Relaxed structures from a DFT study of Cl on O's site in amorphous In-Ga-Zn oxide (In:Ga:Zn = 1:2:1)

They can include metastable forms and reference structures, such as a clean host or a free molecule. Learned potentials proposed many of the starting structures, and made any amorphous part.

A periodic cell (Ga36In18O99Zn18), relaxed in r2SCAN:
171
Lattice="13.0268 0 0 0 13.0268 0 0 0 13.0268" pbc="T T T"
O 8.518 12.957 0.078
O 12.782 3.835 0.151
Ga 1.354 2.918 0.347
Ga 10.37 8.072 0.304
O 4.89 9.054 0.444
O 8.078 5.451 0.493
O 3.329 12.397 0.507
Ga 8.614 1.608 0.649
O 6.994 2.554 0.552
O 12.338 8.478 0.635
O 10.165 9.931 0.625
Ga 11.935 10.355 0.625
Ga 11.252 3.139 0.958
Zn 8.784 11.272 0.991
Ga 1.41 6.002 1.096
O 0.31 11.59 1.078
Ga 0.045 0.473 1.231
O 2.26 4.37 1.309
O 4.27 2.476 1.439
O 1.554 1.543 1.524
O 2.882 7.123 1.465
O 7.319 9.955 1.536
O 11.655 1.577 1.837
Ga 9.12 5.598 1.965
O 9.644 7.398 1.958
In 3.457 0.595 2.141
O 10.567 4.463 2.123
Zn 5.609 9.069 2.24
Ga 3.74 4.063 2.357
O 5.49 4.613 2.382
O 0.185 6.217 2.404
O 8.526 1.755 2.505
Ga 8.313 8.641 2.528
In 6.39 2.301 2.563
O 6.807 7.564 2.559
Zn 12.512 8.091 2.65
O 11.784 10.019 2.744
O 9.636 11.956 2.691
O 5.549 0.284 2.776
Ga 2.633 7.98 3.056
Ga 6.414 5.935 3.245
O 1.162 9.019 3.165
O 3.99 9.177 3.211
In 0.52 10.985 3.218
O 0.311 0.018 3.441
Ga 9.192 0.44 3.604
O 8.138 5.24 3.583
In 11.811 5.232 3.614
Zn 12.07 1.56 3.713
Ga 10.314 10.582 3.713
O 9.017 9.362 4.019
O 3.204 0.805 4.186
O 3.189 3.936 4.157
O 12.514 3.386 4.266
Ga 6.006 12.518 4.37
O 2.415 6.905 4.543
O 12.048 7.14 4.536
O 6.073 2.684 4.581
O 7.741 0.123 4.701
O 10.628 0.772 4.717
O 5.5 6.42 4.737
Zn 1.354 3.779 4.878
In 3.544 10.163 4.914
O 5.527 10.817 4.896
Zn 4.23 2.256 5.035
O 1.744 11.127 5.017
Zn 3.766 5.581 5.084
In 1.511 0.246 5.262
Ga 8.597 4.604 5.321
O 11.133 11.011 5.349
O 10.43 5.037 5.445
Ga 0.744 7.071 5.37
O 8.62 2.819 5.637
Ga 7.16 1.617 5.747
O 5.561 0.411 5.956
O 1.167 2.191 5.958
O 0.674 5.3 5.989
Zn 11.694 3.475 6.074
Zn 10.82 6.931 6.058
Ga 11.216 12.944 6.267
Ga 6.114 6.453 6.468
O 0.558 8.497 6.468
O 3.742 8.981 6.555
O 13.007 12.581 6.593
O 7.558 5.347 6.71
In 6.195 9.887 6.696
In 0.342 10.527 6.724
O 9.537 8.163 6.814
In 9.967 10.173 6.879
O 7.953 10.879 6.943
O 4.059 2.392 7.023
O 4.427 5.71 6.988
O 11.258 1.734 7.106
O 2.695 0.199 7.365
Ga 4.534 0.57 7.442
Zn 9.367 2.279 7.384
Zn 3.29 7.231 7.429
O 6.351 7.98 7.431
O 7.775 1.123 7.515
Ga 2.193 2.142 7.468
O 10.135 12.221 7.614
O 12.297 3.933 7.931
Ga 0.81 5.035 7.936
Ga 8.308 12.432 7.91
O 2.242 3.88 8.084
O 11.417 6.739 8.082
O 11.865 9.835 8.087
Zn 4.294 4.144 8.232
O 1.575 6.705 8.159
O 4.985 10.767 8.17
Ga 3.423 9.799 8.257
O 1.819 10.634 8.287
Zn 12.984 8.04 8.374
Ga 12.347 2.133 8.59
Ga 9.86 7.72 8.574
O 9.278 3.681 8.667
Zn 10.793 4.994 8.785
In 7.508 4.898 8.947
O 1.09 1.706 8.994
O 5.993 3.459 8.957
O 5.148 0.295 9.096
O 3.696 8.206 9.167
In 1.661 12.564 9.173
O 8.922 6.447 9.445
Zn 5.689 7.995 9.373
O 9.766 9.31 9.571
O 7.797 12.018 9.601
Zn 5.934 11.437 9.699
O 12.732 12.381 9.727
In 6.362 1.693 9.939
O 3.523 4.951 9.977
O 6.162 6.228 9.98
In 11.49 10.696 9.979
O 11.389 1.886 10.116
O 0.698 4.99 10.064
Zn 2.043 3.569 10.173
In 2.138 6.719 10.256
O 0.409 7.985 10.301
O 6.62 9.259 10.474
In 9.628 2.88 10.711
O 10.754 4.683 10.707
O 8.194 1.362 10.798
Ga 8.44 9.286 10.847
Ga 4.823 5.637 11.04
O 2.56 12.24 10.997
O 10.458 12.259 11.038
Ga 11.936 0.375 11.06
O 7.95 4.269 11.117
Ga 8.623 12.533 11.249
O 5.458 11.684 11.547
O 4.927 1.447 11.618
In 9.171 5.998 11.554
In 12.438 5.372 11.683
O 3.716 6.982 11.687
O 12.474 10.228 11.791
O 8.232 10.765 11.931
Ga 4.087 12.815 11.861
O 2.514 2.915 11.953
O 8.882 8 12.087
Ga 0.391 8.557 12.057
O 5.253 4.388 12.352
O 0.99 6.579 12.438
O 12.925 0.879 12.464
In 6.32 10.103 12.513
Ga 4.264 2.824 12.583
O 2.008 9.345 12.598
Zn 1.836 11.321 12.622
Ga 7.06 4.162 12.747
O 10.911 6.415 12.673
O 9.873 2.697 12.867
Ga 3.389 8.2 12.998
